Relaxed structures from a DFT study of these cases:
- bis(ethylcyclopentadienyl)ruthenium adsorbed on a full inhibitor layer of benzotriazole (bound by benzotriazole → C6H4N3* + ½ H2; 5.0 per nm²) on bare TiN(100)
- the reaction Ru(EtCp)2 → C14H17Ru* + H* (by C-H scission, on the surface's metal atoms; Ru(EtCp)2 = bis(ethylcyclopentadienyl)ruthenium) at a full inhibitor layer of benzotriazole (bound by benzotriazole → C6H4N3* + ½ H2; 5.0 per nm²) on bare TiN(100)
- the reaction [C6H4N3]* + Ru(EtCp)2 → EtCp* + [C6H4N3]Ru(EtCp)* (Ru(EtCp)2 = bis(ethylcyclopentadienyl)ruthenium) at a full inhibitor layer of benzotriazole (bound by benzotriazole → C6H4N3* + ½ H2; 5.0 per nm²) on bare TiN(100)
- bis(ethylcyclopentadienyl)ruthenium adsorbed on a full inhibitor layer of benzotriazole (bound by benzotriazole → C6H4N3* + ½ H2; 5.0 per nm²), less one molecule per cell, on bare TiN(100)
- the reaction Ru(EtCp)2 → C14H17Ru* + H* (by C-H scission, on the surface's metal atoms; Ru(EtCp)2 = bis(ethylcyclopentadienyl)ruthenium) at a full inhibitor layer of benzotriazole (bound by benzotriazole → C6H4N3* + ½ H2; 5.0 per nm²), less one molecule per cell, on bare TiN(100)
- the reaction [C6H4N3]* + Ru(EtCp)2 → EtCp* + [C6H4N3]Ru(EtCp)* (Ru(EtCp)2 = bis(ethylcyclopentadienyl)ruthenium) at a full inhibitor layer of benzotriazole (bound by benzotriazole → C6H4N3* + ½ H2; 5.0 per nm²), less one molecule per cell, on bare TiN(100)

They can include metastable forms and reference structures, such as a clean host or a free molecule. Learned potentials proposed many of the starting structures, and made any amorphous part.

A slab (C62H50N104RuTi80), relaxed in r2SCAN+rVV10 with the first 80 atoms held:
297
Lattice="13.3585 0 0 0 13.3585 0 0 0 32.5" pbc="T T F"
N 0 0 6
N 6.679 0 6
Ti 4.676 0.668 6
Ti 11.355 0.668 6
N 2.672 1.336 6
N 9.351 1.336 6
Ti 0.668 2.004 6
Ti 7.347 2.004 6
N 5.343 2.672 6
N 12.023 2.672 6
Ti 3.34 3.34 6
Ti 10.019 3.34 6
N 1.336 4.008 6
N 8.015 4.008 6
Ti 6.011 4.676 6
Ti 12.691 4.676 6
N 4.008 5.343 6
N 10.687 5.343 6
Ti 2.004 6.011 6
Ti 8.683 6.011 6
N 0 6.679 6
N 6.679 6.679 6
Ti 4.676 7.347 6
Ti 11.355 7.347 6
N 2.672 8.015 6
N 9.351 8.015 6
Ti 0.668 8.683 6
Ti 7.347 8.683 6
N 5.343 9.351 6
N 12.023 9.351 6
Ti 3.34 10.019 6
Ti 10.019 10.019 6
N 1.336 10.687 6
N 8.015 10.687 6
Ti 6.011 11.355 6
Ti 12.691 11.355 6
N 4.008 12.023 6
N 10.687 12.023 6
Ti 2.004 12.691 6
Ti 8.683 12.691 6
Ti 0 0 8.112
Ti 6.679 0 8.112
N 4.676 0.668 8.112
N 11.355 0.668 8.112
Ti 2.672 1.336 8.112
Ti 9.351 1.336 8.112
N 0.668 2.004 8.112
N 7.347 2.004 8.112
Ti 5.343 2.672 8.112
Ti 12.023 2.672 8.112
N 3.34 3.34 8.112
N 10.019 3.34 8.112
Ti 1.336 4.008 8.112
Ti 8.015 4.008 8.112
N 6.011 4.676 8.112
N 12.691 4.676 8.112
Ti 4.008 5.343 8.112
Ti 10.687 5.343 8.112
N 2.004 6.011 8.112
N 8.683 6.011 8.112
Ti 0 6.679 8.112
Ti 6.679 6.679 8.112
N 4.676 7.347 8.112
N 11.355 7.347 8.112
Ti 2.672 8.015 8.112
Ti 9.351 8.015 8.112
N 0.668 8.683 8.112
N 7.347 8.683 8.112
Ti 5.343 9.351 8.112
Ti 12.023 9.351 8.112
N 3.34 10.019 8.112
N 10.019 10.019 8.112
Ti 1.336 10.687 8.112
Ti 8.015 10.687 8.112
N 6.011 11.355 8.112
N 12.691 11.355 8.112
Ti 4.008 12.023 8.112
Ti 10.687 12.023 8.112
N 2.004 12.691 8.112
N 8.683 12.691 8.112
N 6.684 0.005 10.234
Ti 4.692 0.662 10.221
Ti 11.329 0.674 10.24
N 2.678 1.338 10.244
Ti 0.661 2.021 10.21
Ti 7.359 2.022 10.231
Ti 3.348 3.356 10.247
Ti 6.012 4.688 10.241
Ti 12.691 4.669 10.236
Ti 1.995 5.979 10.243
Ti 4.691 7.349 10.23
Ti 11.35 7.336 10.231
N 2.664 8.008 10.242
Ti 0.642 8.669 10.222
N 12.02 9.344 10.23
Ti 3.361 10.031 10.209
Ti 10.02 10.009 10.225
N 1.33 10.683 10.236
Ti 12.661 11.347 10.217
Ti 6.012 11.354 10.225
N 4.013 12.027 10.249
N 10.684 12.024 10.249
Ti 2.023 12.684 10.228
Ti 8.69 12.695 10.225
N 13.355 13.355 10.24
N 9.35 1.343 10.276
N 5.343 2.675 10.253
N 12.013 2.666 10.252
Ti 10.014 3.339 10.256
N 1.342 4 10.269
N 8.018 4.019 10.275
N 4.004 5.349 10.268
N 10.679 5.336 10.267
Ti 8.675 6.013 10.262
N 0.002 6.669 10.256
N 6.683 6.69 10.268
N 9.345 8.009 10.279
Ti 7.346 8.684 10.261
N 5.349 9.356 10.26
N 8.015 10.683 10.257
Ti 2.683 1.326 12.239
N 0.697 1.938 12.227
N 7.346 2.016 12.214
N 12.711 4.639 12.218
N 5.997 4.701 12.22
N 11.364 7.333 12.216
Ti 2.648 8.006 12.224
N 3.282 10.004 12.245
N 10.024 10.011 12.208
Ti 1.335 10.685 12.222
N 8.688 12.698 12.205
Ti 0.003 13.339 12.226
N 4.633 7.413 12.255
Ti 12.043 9.365 12.339
N 6.047 11.369 12.286
Ti 6.676 13.346 12.336
N 4.682 0.666 12.38
N 11.353 0.659 12.398
Ti 9.319 1.337 12.449
Ti 5.343 2.656 12.37
Ti 12.02 2.654 12.355
N 3.343 3.331 12.41
N 10.012 3.334 12.429
Ti 1.343 3.985 12.406
Ti 7.994 4.026 12.431
Ti 4.011 5.342 12.396
Ti 10.689 5.333 12.386
N 2.002 6.005 12.412
N 8.683 6.02 12.44
Ti -0.001 6.668 12.389
Ti 6.677 6.724 12.402
Ti 9.389 8.021 12.414
N 0.667 8.682 12.381
N 7.346 8.701 12.437
Ti 5.312 9.392 12.383
Ti 8.024 10.68 12.38
N 12.69 11.356 12.374
Ti 10.682 12.032 12.38
Ti 4.009 12.051 12.375
N 1.999 12.686 12.389
N 7.294 0.284 14.309
N 12.826 2.819 14.332
N 11.513 9.07 14.329
N 6.034 3.019 14.363
N 7.186 3.736 14.43
N 11.516 5.606 14.363
N 4.737 5.832 14.409
N 12.713 6.25 14.4
N 5.911 6.513 14.383
N 4.744 10.127 14.405
N 8.789 11.07 14.375
N 4.294 11.411 14.374
N 10.007 11.679 14.369
N 8.468 0.948 14.482
N 0.687 3.393 14.456
N 10.333 8.411 14.473
H 0.629 10.169 15.332
N 6.662 0.002 15.407
N 12.441 2.153 15.384
N 5.449 2.852 15.516
N 11.189 5.06 15.495
C 12.087 9.124 15.55
N 4.168 5.851 15.586
C 6.08 7.02 15.625
H 7.86 8.259 15.551
N 4.588 9.563 15.564
N 8.353 10.799 15.57
C 3.875 11.694 15.629
H 3.347 0.451 15.678
C 1.108 3.067 15.712
C 7.32 4.081 15.736
C 13.168 6.104 15.67
N 10.126 8.038 15.705
C 10.368 11.797 15.667
H 12.328 12.738 15.703
C 8.57 1.114 15.83
H 1.75 7.084 15.795
H 9.056 5.376 15.882
H 3.059 3.98 16.013
C 13.298 9.661 15.999
C 7.046 7.878 16.145
H 10.374 2.256 16.205
C 3.413 12.873 16.222
C 0.073 2.299 16.3
C 0.974 6.532 16.31
C 11.517 12.307 16.277
C 7.428 0.5 16.406
C 2.263 3.382 16.435
C 6.23 3.496 16.423
C 8.244 4.889 16.4
C 12.186 5.357 16.365
C 4.986 6.572 16.396
C 11.196 8.472 16.429
C 4.057 10.512 16.384
C 9.314 11.236 16.427
C 9.51 1.766 16.633
C 0.212 9.536 17.343
C 6.908 8.227 17.465
C 0.126 1.88 17.634
C 1.097 6.206 17.642
C 3.135 12.813 17.572
C 2.305 2.951 17.744
C 12.329 5.033 17.717
H 1.137 9.943 17.733
C 3.757 10.465 17.749
C 11.574 12.221 17.65
C 7.208 0.49 17.787
C 6.088 3.64 17.808
C 8.076 5.037 17.758
C 4.88 6.909 17.75
C 11.491 8.343 17.789
C 9.376 11.19 17.824
H 7.635 8.898 17.908
C 9.273 1.758 17.991
H 2.798 0.35 18.073
H 12.652 1.35 18.076
H 6.327 0.016 18.204
H 11.568 4.457 18.231
H 1.982 6.526 18.177
C 12.679 8.886 18.226
H 12.469 12.555 18.162
C 1.251 2.229 18.345
H 5.282 3.147 18.336
H 3.169 3.203 18.347
C 0.115 5.472 18.341
H 8.772 5.665 18.304
C 5.856 7.733 18.267
H 3.91 9.555 18.315
C 3.297 11.629 18.326
H 4.08 6.517 18.364
H 8.571 10.776 18.416
C 10.517 11.684 18.414
C 7.022 4.413 18.459
H 10.815 7.825 18.459
C 8.145 1.129 18.564
H 9.969 2.27 18.647
H 6.314 10.662 19.037
H 5.833 8.013 19.316
H 12.952 8.798 19.271
H 1.333 1.95 19.39
H 0.278 5.242 19.387
H 3.074 11.65 19.386
H 6.946 4.558 19.531
H 10.612 11.655 19.493
H 8.01 1.181 19.638
H 8.359 7.565 19.618
C 6.39 10.839 20.099
H 10.258 9.375 20.228
H 8.06 12.319 20.255
C 8.585 7.94 20.605
C 7.306 11.723 20.748
C 9.592 8.899 20.933
H 4.765 9.544 20.94
C 5.563 10.253 21.106
Ru 7.641 9.702 21.487
H 11.817 10.645 21.547
C 7.924 7.565 21.813
H 10.43 11.699 21.821
H 7.115 6.856 21.9
C 7.053 11.691 22.158
C 9.564 9.123 22.348
C 11.174 11.075 22.319
H 7.012 1.087 22.385
C 5.97 10.777 22.371
C 8.526 8.294 22.885
H 11.794 11.714 22.949
H 8.745 12.715 22.944
C 10.495 9.988 23.141
C 7.694 12.551 23.198
C 6.984 0.542 23.33
H 5.538 10.532 23.33
H 5.935 0.404 23.601
H 11.261 9.351 23.601
H 8.252 8.232 23.928
H 9.939 10.438 23.97
H 7.455 1.163 24.095
H 7.681 12.029 24.159
